Relaxed structures from a DFT study of interstitial H in amorphous In-Ga-Zn oxide (In:Ga:Zn = 1:4:1)

They can include metastable forms and reference structures, such as a clean host or a free molecule. Learned potentials proposed many of the starting structures, and made any amorphous part.

A periodic cell (Ga48HIn12O102Zn12, charge +1), relaxed in HSE06:
175
Lattice="12.9088 0 0 0 12.9088 0 0 0 12.9088" pbc="T T T"
O 10.943 9.32 0.338
In 1.523 0.157 0.423
O 7.84 1.987 0.394
Ga 7.241 4.053 0.485
O 6.87 5.974 0.5
O 4.908 10.897 0.504
O 12.651 1.236 0.78
Ga 6.227 9.661 0.866
Zn 11.068 0.13 1.021
O 0.114 3.67 1.01
O 0.086 11.484 1.141
Ga 4.943 12.677 1.078
Ga 1.012 5.239 1.242
Ga 8.827 6.542 1.211
O 7.826 10.612 1.162
O 10.141 1.889 1.279
O 3.716 3.065 1.333
O 8.811 4.685 1.511
O 4.277 6.481 1.469
In 11.868 7.796 1.484
H 5.142 3.39 1.66
O 3.182 12.756 1.678
O 6.107 3.581 1.92
O 2.46 9.73 1.948
Ga 11.75 2.607 1.989
O 0.663 6.805 2.101
Ga 6.03 6.867 2.098
O 6.325 0.394 2.205
Ga 8.054 1.361 2.175
O 7.717 7.681 2.16
O 5.387 8.73 2.26
O 10.236 6.993 2.374
Ga 0.805 10.448 2.507
Ga 2.732 3.038 2.844
O 9.146 12.79 2.841
O 1.752 4.61 2.922
Ga 3.696 8.921 3.029
O 12.726 9.033 3.046
Ga 8.288 11.084 2.973
Zn 3.551 5.643 3.072
O 11.223 3.94 3.196
Ga 9.406 4.24 3.192
O 11.79 1.269 3.528
O 1.829 1.605 3.507
O 8.232 2.738 3.463
Zn 2.751 12.783 3.569
O 5.784 5.87 3.665
O 2.922 7.379 3.786
Ga 0.867 7.642 3.827
In 9.003 7.854 3.908
O 9.355 9.948 3.89
O 1.258 11.565 3.86
In 6.237 3.612 4.011
O 6.814 11.203 4.043
O 4.025 3.803 4.056
Zn 5.823 12.829 4.074
Ga 10.441 0.17 4.228
Zn 12.831 4.626 4.166
O 8.758 5.573 4.351
O 4.203 9.878 4.491
Ga 0.354 1.549 4.622
Zn 6.147 9.555 4.698
O 11.386 11.589 4.697
O 12.71 6.416 4.759
O 6.122 1.636 5.006
O 7.207 8.017 5.085
O 4.035 12.686 5.07
O 0.369 3.185 5.413
Ga 6.111 6.566 5.384
O 1.408 8.478 5.443
Ga 0.31 11.411 5.442
O 10.416 8.256 5.487
Ga 10.53 10.119 5.542
O 9.551 0.584 5.785
Ga 2.936 7.481 5.805
Ga 3.612 10.995 5.834
Ga 3.8 4.342 5.861
O 0.442 0.32 6.014
O 5.629 4.76 6.029
Ga 8.9 5.269 6.145
Ga 11.633 7.059 6.072
O 4.753 7.543 6.135
O 2.59 5.666 6.202
In 7.783 1.623 6.275
O 8.089 3.641 6.319
Zn 4.452 1.306 6.405
O 12.37 10.164 6.534
O 1.937 10.957 6.53
O 10.586 5.616 6.635
O 3.091 2.857 6.655
Ga 1.308 3.311 7
O 9.51 10.837 6.986
O 4.883 10.443 7.066
Ga 1.046 9.396 7.227
O 7.576 6.045 7.283
O 5.959 2.379 7.539
Ga 9.932 12.58 7.496
Ga 6.715 4.143 7.615
O 12.431 7.507 7.719
O 2.413 8.081 7.679
Zn 5.228 8.592 7.672
O 0.352 4.625 7.848
Ga 0.359 0.338 7.864
O 8.612 0.973 8.148
Zn 11.323 4.728 8.13
In 1.441 6.297 8.14
O 4.509 0.259 8.191
O 11.537 0.027 8.339
O 0.849 2.081 8.328
Ga 5.034 11.463 8.609
O 10.941 2.943 8.692
O 9.448 8.097 8.7
Ga 7.879 7.102 8.784
O 6.932 8.713 8.773
In 8.592 10.067 8.791
O 8.125 3.765 9.035
O 6.856 11.448 8.993
Ga 5.183 1.753 9.106
Ga 11.149 7.519 9.071
Ga 9.282 2.396 9.212
O 5.736 4.569 9.176
O 1.261 9.805 9.211
O 1.513 12.672 9.175
O 2.839 5.203 9.297
O 4.647 7.601 9.308
O 9.424 11.881 9.487
Ga 12.509 2.704 9.585
Ga 4.493 5.795 9.668
O 10.93 5.81 9.697
In 2.868 8.624 9.804
Ga 7.796 12.795 9.832
O 4.312 10.311 9.883
Zn 2.183 1.303 10.119
O 6.683 1.379 10.133
O 3.819 2.308 10.18
O 1.232 7.096 10.237
Ga 1.134 11.274 10.272
O 7.419 6.26 10.387
Zn 5.807 9.232 10.406
Ga 7.152 4.289 10.516
O 11.458 8.421 10.645
In 10.993 12.788 10.559
O 12.437 1.35 10.839
O 9.446 1.474 10.824
O 0.397 3.807 10.799
Zn 1.655 5.184 10.843
O 12.361 11.3 11.005
O 8.774 9.804 11.228
O 4.822 5.992 11.515
Ga 0.117 7.785 11.504
In 10.664 5.356 11.69
O 7.53 12.467 11.717
O 8.563 4.128 11.847
Ga 9.997 8.605 11.813
O 2.132 11.651 11.834
O 6.083 3.414 11.915
Ga 6.472 6.837 11.855
O 3.329 8.313 11.926
Ga 6.689 1.284 11.996
O 1.92 1.814 12.087
O 11.107 3.426 12.147
O 6.303 8.63 12.193
Ga 0.027 2.637 12.277
In 3.93 2.655 12.257
Ga 9.536 2.531 12.43
O 9.424 6.952 12.398
Ga 8.643 11.211 12.446
O 5.01 0.866 12.541
O 0.709 9.196 12.508
O 12.252 6.502 12.617
Ga 12.246 10.492 12.64
O 10.334 11.961 12.58
O 2.173 5.463 12.708
Ga 3.568 6.652 12.722
In 2.943 10.075 12.868

A periodic cell (Ga48HIn12O102Zn12, charge +1), relaxed in r2SCAN:
175
Lattice="12.9088 0 0 0 12.9088 0 0 0 12.9088" pbc="T T T"
O 10.897 9.336 0.338
In 1.52 0.171 0.444
O 7.825 2.01 0.39
O 6.86 6.025 0.448
Ga 7.228 4.093 0.468
O 4.931 10.907 0.507
O 12.628 1.239 0.777
Ga 6.24 9.654 0.889
O 0.109 3.668 1.012
Zn 11.074 0.103 1.069
Ga 4.957 12.69 1.082
Ga 0.985 5.251 1.235
Ga 8.813 6.573 1.179
O 7.838 10.608 1.184
O 0.041 11.502 1.168
O 10.11 1.869 1.305
O 3.711 3.057 1.348
O 8.794 4.712 1.498
O 4.275 6.428 1.48
In 11.88 7.819 1.469
H 5.13 3.42 1.657
O 3.19 12.743 1.689
O 6.1 3.634 1.908
Ga 11.739 2.607 1.99
O 2.444 9.74 1.966
O 0.695 6.837 2.088
Ga 6.024 6.859 2.09
O 7.705 7.712 2.143
O 6.354 0.401 2.197
Ga 8.108 1.377 2.164
O 10.236 6.996 2.35
O 5.36 8.716 2.252
Ga 0.787 10.458 2.525
O 9.168 12.778 2.841
Ga 2.717 3.046 2.851
O 1.72 4.613 2.936
Ga 3.686 8.935 3.046
Ga 8.286 11.089 2.993
Zn 3.528 5.643 3.089
O 12.699 9.046 3.069
O 11.224 3.954 3.189
Ga 9.409 4.266 3.178
O 11.802 1.266 3.52
O 1.83 1.592 3.498
O 8.248 2.751 3.465
Zn 2.773 12.778 3.578
O 5.816 5.883 3.683
O 2.926 7.382 3.799
Ga 0.867 7.653 3.829
In 9.009 7.856 3.898
O 9.367 9.956 3.898
O 1.271 11.571 3.877
In 6.248 3.646 4.006
O 4.014 3.826 4.053
O 6.806 11.212 4.062
Zn 5.817 12.843 4.056
Ga 10.46 0.164 4.226
Zn 12.849 4.622 4.153
O 8.763 5.599 4.341
O 4.208 9.91 4.493
Ga 0.363 1.546 4.624
Zn 6.141 9.559 4.732
O 11.411 11.584 4.697
O 12.713 6.412 4.751
O 6.105 1.654 4.978
O 7.225 8.042 5.1
O 4.04 12.7 5.088
O 0.367 3.186 5.414
Ga 6.123 6.586 5.41
O 1.4 8.502 5.442
O 10.424 8.257 5.497
Ga 10.544 10.118 5.537
Ga 0.327 11.407 5.464
O 9.573 0.597 5.78
Ga 2.936 7.503 5.821
Ga 3.786 4.354 5.863
Ga 3.615 11.005 5.854
O 0.451 0.323 6.024
O 5.608 4.776 6.05
Ga 8.897 5.283 6.137
Ga 11.647 7.057 6.073
O 4.761 7.592 6.121
In 7.779 1.623 6.243
O 2.575 5.679 6.207
O 8.071 3.655 6.286
Zn 4.458 1.325 6.392
O 10.583 5.622 6.637
O 12.368 10.178 6.571
O 1.943 10.964 6.568
O 3.093 2.856 6.657
Ga 1.308 3.308 7.006
O 9.503 10.85 6.969
O 4.893 10.452 7.091
O 7.555 6.06 7.263
Ga 1.041 9.39 7.263
O 5.963 2.367 7.52
Ga 9.935 12.595 7.489
Ga 6.704 4.142 7.601
O 12.45 7.514 7.722
O 2.415 8.085 7.68
Zn 5.236 8.588 7.708
Ga 0.371 0.326 7.875
O 0.327 4.612 7.852
O 8.584 0.956 8.136
Zn 11.297 4.702 8.118
In 1.441 6.288 8.149
O 4.506 0.27 8.193
O 11.541 0.017 8.344
O 0.867 2.074 8.342
Ga 4.975 11.474 8.636
O 10.931 2.911 8.668
O 9.46 8.073 8.695
Ga 7.862 7.109 8.777
O 6.946 8.736 8.778
In 8.641 10.051 8.772
O 8.132 3.781 9.012
Ga 5.178 1.779 9.103
Ga 11.162 7.494 9.074
Ga 9.262 2.387 9.197
O 5.718 4.505 9.178
O 4.634 7.512 9.232
O 1.284 9.774 9.25
O 6.782 11.358 9.208
O 1.528 12.653 9.185
O 2.808 5.118 9.285
O 9.408 11.882 9.484
Ga 12.51 2.719 9.572
Ga 4.462 5.74 9.642
O 10.934 5.783 9.69
In 2.939 8.602 9.826
O 4.321 10.302 9.93
Ga 7.79 12.783 9.886
Zn 2.175 1.297 10.121
O 6.676 1.376 10.136
O 3.801 2.315 10.172
O 1.258 7.079 10.253
Ga 1.145 11.256 10.291
O 7.394 6.264 10.37
Ga 7.152 4.301 10.505
Zn 6.07 9.616 10.453
O 11.467 8.415 10.642
In 10.998 12.794 10.558
O 12.448 1.356 10.826
O 9.424 1.457 10.812
O 0.336 3.845 10.809
Zn 1.654 5.165 10.849
O 12.358 11.289 11.003
O 8.753 9.82 11.219
O 4.791 5.978 11.496
Ga 0.136 7.786 11.507
In 10.676 5.336 11.694
O 8.558 4.132 11.829
Ga 6.409 6.9 11.795
Ga 9.989 8.609 11.792
O 7.519 12.477 11.77
O 6.069 3.42 11.909
O 2.13 11.657 11.855
Ga 6.656 1.314 12.006
O 3.308 8.289 11.967
O 1.902 1.834 12.085
O 11.086 3.396 12.178
O 6.31 8.697 12.167
Ga 0.014 2.637 12.276
In 3.905 2.699 12.254
Ga 9.509 2.514 12.429
O 9.43 6.953 12.367
O 4.975 0.88 12.538
Ga 8.65 11.217 12.479
O 12.281 6.479 12.624
O 0.674 9.191 12.557
O 10.342 11.969 12.586
O 2.182 5.4 12.714
Ga 3.554 6.621 12.736
Ga 12.216 10.506 12.651
In 2.965 10.079 12.886

A periodic cell (Ga48HIn12O102Zn12, charge +1), relaxed in HSE06:
175
Lattice="12.9088 0 0 0 12.9088 0 0 0 12.9088" pbc="T T T"
O 10.934 9.328 0.335
In 1.527 0.161 0.426
O 7.835 1.999 0.4
Ga 7.229 4.09 0.472
O 6.856 6.02 0.455
O 4.914 10.907 0.51
O 12.655 1.242 0.787
Ga 6.229 9.665 0.878
Zn 11.085 0.127 1.028
O 0.094 3.676 1.011
O 0.075 11.494 1.146
Ga 4.944 12.685 1.085
Ga 0.997 5.241 1.244
Ga 8.813 6.568 1.192
O 7.829 10.612 1.187
O 10.134 1.879 1.286
O 3.707 3.058 1.335
O 8.785 4.715 1.512
O 4.272 6.448 1.467
In 11.868 7.804 1.478
H 5.133 3.412 1.649
O 3.181 12.762 1.684
O 6.096 3.615 1.904
Ga 11.739 2.612 1.995
O 2.457 9.744 1.956
O 0.66 6.81 2.103
Ga 6.022 6.861 2.082
O 6.33 0.4 2.21
Ga 8.067 1.371 2.175
O 7.705 7.693 2.157
O 5.365 8.718 2.239
O 10.226 7.008 2.36
Ga 0.8 10.456 2.511
Ga 2.726 3.042 2.848
O 1.737 4.607 2.925
O 9.144 12.795 2.854
Ga 3.692 8.931 3.036
O 12.72 9.04 3.045
Ga 8.285 11.092 2.996
Zn 3.533 5.648 3.076
O 11.211 3.949 3.197
Ga 9.397 4.263 3.186
O 11.793 1.275 3.532
O 1.832 1.607 3.519
O 8.226 2.757 3.457
Zn 2.752 12.785 3.575
O 5.797 5.873 3.663
O 2.92 7.386 3.786
Ga 0.863 7.649 3.829
In 9.002 7.857 3.904
O 9.359 9.953 3.898
O 1.256 11.57 3.867
In 6.23 3.629 3.997
O 4.02 3.816 4.056
O 6.818 11.213 4.074
Zn 5.823 12.839 4.076
Ga 10.447 0.174 4.23
Zn 12.824 4.627 4.172
O 8.763 5.59 4.356
O 4.212 9.905 4.481
Ga 0.357 1.551 4.629
Zn 6.146 9.564 4.739
O 11.392 11.594 4.707
O 12.709 6.42 4.761
O 6.12 1.654 4.998
O 7.216 8.024 5.093
O 4.038 12.696 5.077
O 0.364 3.186 5.42
Ga 6.103 6.58 5.378
O 1.407 8.495 5.435
O 10.421 8.26 5.491
Ga 10.537 10.12 5.536
Ga 0.32 11.411 5.454
O 9.555 0.599 5.783
Ga 2.933 7.494 5.812
Ga 3.62 11.002 5.837
Ga 3.797 4.35 5.863
O 0.441 0.322 6.024
O 5.623 4.776 6.036
Ga 8.897 5.282 6.15
Ga 11.636 7.06 6.079
O 4.756 7.586 6.108
O 2.594 5.677 6.205
In 7.78 1.637 6.266
O 8.09 3.651 6.322
Zn 4.454 1.322 6.399
O 1.949 10.961 6.541
O 10.583 5.623 6.643
O 12.377 10.173 6.554
O 3.087 2.863 6.656
Ga 1.304 3.315 7.009
O 9.506 10.849 6.977
O 4.9 10.45 7.07
Ga 1.054 9.399 7.244
O 7.574 6.046 7.294
O 5.96 2.38 7.535
Ga 9.926 12.597 7.485
Ga 6.713 4.15 7.615
O 12.436 7.509 7.723
O 2.405 8.082 7.672
Zn 5.235 8.582 7.699
O 0.343 4.633 7.841
Ga 0.352 0.338 7.872
O 8.587 0.954 8.143
Zn 11.316 4.714 8.128
O 4.528 0.263 8.188
In 1.447 6.297 8.151
O 11.526 0.025 8.343
O 0.841 2.083 8.339
Ga 4.994 11.464 8.616
O 10.924 2.929 8.691
O 9.458 8.081 8.708
Ga 7.869 7.106 8.791
O 6.952 8.729 8.775
In 8.638 10.048 8.766
O 8.118 3.76 9.04
Ga 5.192 1.763 9.108
Ga 11.161 7.503 9.077
Ga 9.261 2.38 9.21
O 5.728 4.538 9.182
O 4.619 7.526 9.229
O 1.304 9.791 9.232
O 6.794 11.351 9.189
O 1.507 12.669 9.18
O 2.81 5.144 9.294
O 9.405 11.871 9.488
Ga 12.49 2.698 9.591
Ga 4.464 5.756 9.647
O 10.939 5.796 9.701
In 2.932 8.61 9.819
O 4.325 10.299 9.9
Ga 7.79 12.765 9.889
Zn 2.176 1.308 10.115
O 6.68 1.353 10.142
O 3.82 2.297 10.181
O 1.249 7.088 10.244
Ga 1.145 11.263 10.28
O 7.402 6.268 10.386
Zn 6.048 9.583 10.438
Ga 7.148 4.305 10.518
O 11.467 8.42 10.642
In 10.99 12.778 10.558
O 12.425 1.345 10.844
O 9.432 1.458 10.824
O 0.365 3.81 10.805
Zn 1.639 5.173 10.847
O 12.363 11.291 11
O 8.767 9.813 11.241
O 4.794 5.996 11.496
Ga 0.133 7.79 11.502
In 10.677 5.352 11.696
O 8.554 4.131 11.848
Ga 6.415 6.899 11.808
Ga 10.003 8.607 11.805
O 2.133 11.649 11.845
O 7.531 12.469 11.77
O 6.075 3.412 11.912
Ga 6.678 1.304 12.01
O 3.313 8.301 11.951
O 1.91 1.818 12.082
O 11.09 3.417 12.155
O 6.309 8.696 12.167
Ga 0.015 2.636 12.283
In 3.918 2.659 12.258
Ga 9.52 2.526 12.43
O 9.439 6.955 12.386
O 5 0.871 12.546
O 0.701 9.196 12.525
Ga 8.656 11.211 12.484
O 12.263 6.503 12.617
Ga 12.245 10.496 12.642
O 10.345 11.962 12.585
O 2.163 5.438 12.713
Ga 3.552 6.635 12.726
In 2.953 10.073 12.876

A periodic cell (Ga48HIn12O102Zn12, charge +1), relaxed in r2SCAN:
175
Lattice="12.9088 0 0 0 12.9088 0 0 0 12.9088" pbc="T T T"
In 2.706 10.102 0.063
O 8.1 1.16 0.18
In 1.206 0.139 0.304
O 10.842 9.275 0.317
O 6.868 6.08 0.446
O 4.907 10.79 0.484
O 12.371 1.275 0.741
Ga 7.08 4.169 0.653
O 12.809 3.82 0.884
Zn 10.772 0.179 1.026
Ga 0.911 5.362 1.118
Ga 6.335 9.624 1.131
Ga 4.49 12.494 1.134
O 10.051 2.171 1.217
Ga 8.843 6.571 1.16
O 7.867 10.687 1.2
O 12.802 11.481 1.18
O 4.272 6.612 1.433
In 11.886 7.896 1.524
O 2.704 12.289 1.5
O 3.762 2.685 1.702
O 8.671 4.768 1.657
O 6.862 2.751 1.864
Ga 11.702 2.72 1.991
O 7.703 7.832 2.041
O 2.337 9.594 2.029
Ga 8.452 1.725 2.07
O 0.685 6.896 2.104
Ga 6.017 6.959 2.109
O 10.229 7.028 2.348
O 5.391 8.811 2.512
Ga 0.757 10.538 2.557
O 9.318 12.829 2.683
O 4.892 0.276 2.781
O 1.676 4.677 2.828
Ga 2.52 3.087 2.959
Ga 8.429 11.126 2.956
In 5.318 2.371 3.144
Zn 3.608 5.687 3.068
O 12.68 9.105 3.123
O 11.277 4.099 3.177
Ga 3.629 8.985 3.155
Ga 9.443 4.35 3.297
O 11.838 1.381 3.477
O 1.82 1.526 3.536
Zn 2.882 12.777 3.532
O 5.625 5.954 3.59
O 8.84 2.589 3.711
O 2.907 7.387 3.821
Ga 0.901 7.719 3.83
In 9.024 7.866 3.904
O 9.456 9.956 3.851
O 1.36 11.563 3.928
O 6.896 11.151 3.957
Ga 10.594 0.17 4.116
O 3.942 3.779 4.094
Zn 12.868 4.698 4.148
O 8.826 5.683 4.426
Zn 5.689 12.49 4.439
O 4.186 10.12 4.485
Ga 0.361 1.567 4.64
Zn 6.111 9.466 4.561
O 11.486 11.563 4.583
O 12.79 6.469 4.778
O 6.162 1.483 4.928
O 7.223 7.976 5.027
Ga 6.061 6.549 5.296
O 0.458 3.236 5.383
O 3.951 12.74 5.396
O 10.424 8.262 5.506
O 1.445 8.563 5.454
Ga 10.587 10.127 5.508
Ga 0.334 11.391 5.463
In 8.086 1.875 5.595
O 9.718 0.595 5.659
Ga 2.95 7.504 5.842
Ga 3.918 4.362 5.901
O 0.363 0.33 6.002
O 4.779 7.737 5.969
Ga 3.485 11.008 5.964
Ga 11.692 7.109 6.067
Ga 8.959 5.351 6.215
O 2.647 5.673 6.233
O 5.609 4.975 6.285
O 8.236 3.68 6.465
O 12.314 10.161 6.541
Zn 4.518 1.348 6.574
O 10.691 5.645 6.63
O 3.171 2.89 6.706
O 1.818 10.963 6.665
O 9.512 10.899 6.883
Ga 1.396 3.337 6.978
O 4.678 10.433 7.239
Ga 0.974 9.319 7.276
Ga 9.941 12.633 7.349
O 7.695 6.027 7.408
O 5.889 2.453 7.641
Ga 6.777 4.146 7.621
Zn 5.34 8.599 7.618
O 12.558 7.581 7.701
O 2.453 8.091 7.687
Ga 0.319 0.332 7.834
O 0.457 4.594 7.929
O 8.655 1.059 7.966
Zn 11.418 4.728 8.095
In 1.587 6.268 8.201
O 11.499 0.03 8.307
O 1.005 2.037 8.304
O 4.362 0.382 8.479
O 7.037 8.774 8.481
O 11.14 2.896 8.552
Ga 7.98 7.245 8.737
O 9.581 8.191 8.701
In 8.561 10.134 8.683
Ga 5.019 11.537 8.658
O 6.853 11.66 8.687
Ga 9.451 2.421 9.005
O 8.373 3.86 9.037
Ga 11.252 7.553 9.041
O 4.699 7.5 9.139
O 1.46 12.558 9.088
Ga 5.261 1.942 9.283
O 2.956 5.038 9.311
O 1.286 9.685 9.315
O 5.906 4.49 9.387
Ga 7.843 0.086 9.457
Zn 2.642 1.044 9.542
O 9.357 11.883 9.483
Ga 12.677 2.717 9.552
Ga 4.579 5.758 9.631
O 11.01 5.829 9.632
In 3.102 8.697 9.774
O 4.375 10.482 10.06
O 6.682 1.3 10.317
O 1.418 7.016 10.281
Ga 1.091 11.217 10.262
O 3.819 2.276 10.371
Ga 7.486 4.566 10.428
O 7.552 6.46 10.425
In 10.983 12.802 10.479
O 9.406 1.41 10.598
O 11.603 8.337 10.674
O 12.477 1.359 10.804
O 0.245 3.966 10.84
Zn 1.799 5.064 10.863
O 12.306 11.29 10.987
O 8.831 9.624 11.182
Zn 5.693 10.437 11.404
O 4.857 6.133 11.488
Ga 0.328 7.844 11.478
In 11.174 5.326 11.623
O 7.139 11.81 11.596
Ga 10.059 8.434 11.742
Ga 6.465 7.077 11.803
O 2.071 11.679 11.774
O 10.892 3.352 11.904
O 3.255 8.394 11.94
O 8.065 3.806 11.986
Ga 6.677 0.644 12.074
Ga 9.346 2.413 12.232
H 5.162 4.692 12.185
Ga 12.815 2.64 12.259
O 1.764 1.974 12.403
O 9.655 6.743 12.382
O 6.31 8.79 12.362
Ga 8.648 11.024 12.374
In 3.759 2.517 12.51
O 10.259 11.935 12.515
O 5.424 3.826 12.58
O 0.632 9.267 12.589
Ga 12.072 10.53 12.644
O 4.984 0.75 12.719
O 2.296 5.361 12.735
O 12.562 6.501 12.659
Ga 3.538 6.736 12.701

A periodic cell (Ga48HIn12O102Zn12, charge +1), relaxed in HSE06:
175
Lattice="12.9088 0 0 0 12.9088 0 0 0 12.9088" pbc="T T T"
In 2.702 10.088 0.037
O 8.099 1.183 0.173
In 1.208 0.135 0.291
O 10.885 9.259 0.334
O 6.867 6.072 0.454
O 4.879 10.798 0.481
Ga 7.08 4.166 0.645
O 12.385 1.268 0.743
O 12.845 3.8 0.893
Zn 10.77 0.187 1.002
Ga 0.915 5.361 1.116
Ga 6.3 9.654 1.122
Ga 4.474 12.5 1.134
O 10.065 2.156 1.206
Ga 8.848 6.559 1.18
O 7.851 10.677 1.219
O 12.831 11.468 1.161
O 4.274 6.652 1.42
O 2.694 12.331 1.505
O 8.681 4.758 1.65
In 11.878 7.883 1.555
O 3.756 2.669 1.698
O 6.868 2.76 1.87
Ga 11.712 2.713 1.983
O 2.363 9.622 2.009
Ga 8.46 1.736 2.053
O 0.659 6.876 2.119
Ga 6.017 6.967 2.108
O 7.712 7.792 2.069
O 10.227 7.023 2.369
O 5.401 8.825 2.513
Ga 0.78 10.542 2.544
O 9.306 12.83 2.69
O 4.894 0.271 2.777
O 1.71 4.686 2.82
Ga 2.536 3.091 2.968
Zn 3.591 5.713 3.045
Ga 8.424 11.123 2.966
In 5.317 2.359 3.123
Ga 3.634 8.994 3.146
O 12.708 9.107 3.109
O 11.292 4.098 3.16
Ga 9.465 4.364 3.286
O 11.84 1.385 3.478
Zn 2.871 12.795 3.532
O 1.821 1.549 3.564
O 5.592 5.969 3.582
O 8.864 2.604 3.683
O 2.893 7.411 3.81
Ga 0.897 7.719 3.839
In 9.018 7.86 3.918
O 9.451 9.948 3.853
O 1.353 11.566 3.924
O 6.909 11.158 3.986
Ga 10.588 0.18 4.103
O 3.963 3.753 4.095
Zn 12.867 4.708 4.154
O 8.845 5.67 4.437
Zn 5.695 12.503 4.438
O 4.183 10.12 4.481
Ga 0.353 1.575 4.648
Zn 6.116 9.47 4.555
O 11.472 11.579 4.592
O 12.776 6.48 4.784
O 6.186 1.492 4.893
O 7.214 7.961 5.022
Ga 6.039 6.55 5.284
O 0.447 3.24 5.39
O 3.957 12.742 5.401
In 8.092 1.912 5.53
O 10.422 8.267 5.504
O 1.444 8.553 5.461
Ga 10.59 10.129 5.497
Ga 0.332 11.397 5.457
O 9.712 0.632 5.64
Ga 2.948 7.503 5.839
Ga 3.923 4.359 5.889
O 0.347 0.332 6.007
O 4.771 7.737 5.966
Ga 3.488 11.01 5.957
Ga 11.68 7.109 6.08
Ga 8.958 5.34 6.225
O 2.663 5.677 6.221
O 5.612 4.977 6.278
O 8.222 3.671 6.466
O 12.318 10.163 6.522
Zn 4.486 1.351 6.589
O 10.684 5.646 6.644
O 1.819 10.96 6.648
O 3.154 2.902 6.701
O 9.522 10.927 6.872
Ga 1.384 3.345 6.982
O 4.677 10.434 7.229
Ga 0.974 9.32 7.262
Ga 9.95 12.664 7.304
O 7.715 6.014 7.431
Ga 6.767 4.142 7.623
Zn 5.335 8.597 7.619
O 5.863 2.458 7.654
O 12.54 7.592 7.705
O 2.443 8.087 7.686
Ga 0.299 0.341 7.837
O 0.467 4.625 7.91
O 8.678 1.03 7.99
Zn 11.433 4.742 8.113
In 1.602 6.273 8.203
O 11.479 0.029 8.307
O 0.977 2.045 8.304
O 7.052 8.773 8.449
O 4.36 0.365 8.484
O 11.132 2.911 8.569
In 8.56 10.141 8.627
Ga 5.025 11.524 8.649
Ga 7.991 7.252 8.739
O 9.582 8.209 8.706
O 6.856 11.649 8.673
Ga 9.451 2.408 9.012
O 8.36 3.831 9.041
O 4.682 7.513 9.14
Ga 11.249 7.567 9.052
O 1.433 12.571 9.094
Ga 5.27 1.901 9.287
O 2.962 5.061 9.322
O 1.301 9.701 9.297
O 5.919 4.528 9.376
Ga 7.856 0.056 9.453
Zn 2.643 1.034 9.549
Ga 12.654 2.691 9.57
Ga 4.584 5.774 9.635
O 11.012 5.845 9.648
O 9.334 11.832 9.552
In 3.093 8.704 9.766
O 4.382 10.476 10.047
O 6.69 1.257 10.312
O 1.396 7.018 10.271
Ga 1.083 11.217 10.257
O 3.84 2.251 10.379
Ga 7.494 4.584 10.414
O 7.564 6.474 10.433
In 10.967 12.775 10.481
O 9.426 1.411 10.607
O 11.596 8.333 10.691
O 12.446 1.346 10.819
O 0.251 3.94 10.836
Zn 1.781 5.073 10.86
O 12.304 11.283 10.989
O 8.807 9.577 11.256
Zn 5.695 10.42 11.395
O 4.872 6.136 11.488
Ga 0.318 7.826 11.484
In 11.164 5.334 11.628
O 7.129 11.791 11.63
Ga 6.477 7.074 11.818
Ga 10.069 8.425 11.778
O 2.064 11.669 11.772
O 10.895 3.373 11.93
O 3.256 8.395 11.916
O 8.053 3.807 11.973
Ga 6.688 0.629 12.076
Ga 9.349 2.426 12.221
H 5.155 4.685 12.193
Ga 12.827 2.635 12.263
O 1.775 1.954 12.379
O 9.665 6.735 12.41
O 6.28 8.778 12.383
Ga 8.645 11.007 12.388
In 3.768 2.492 12.512
O 10.251 11.921 12.522
O 5.408 3.826 12.595
O 0.656 9.26 12.561
Ga 12.101 10.51 12.641
O 5.001 0.749 12.731
O 2.289 5.396 12.729
O 12.555 6.49 12.662
Ga 3.55 6.747 12.686
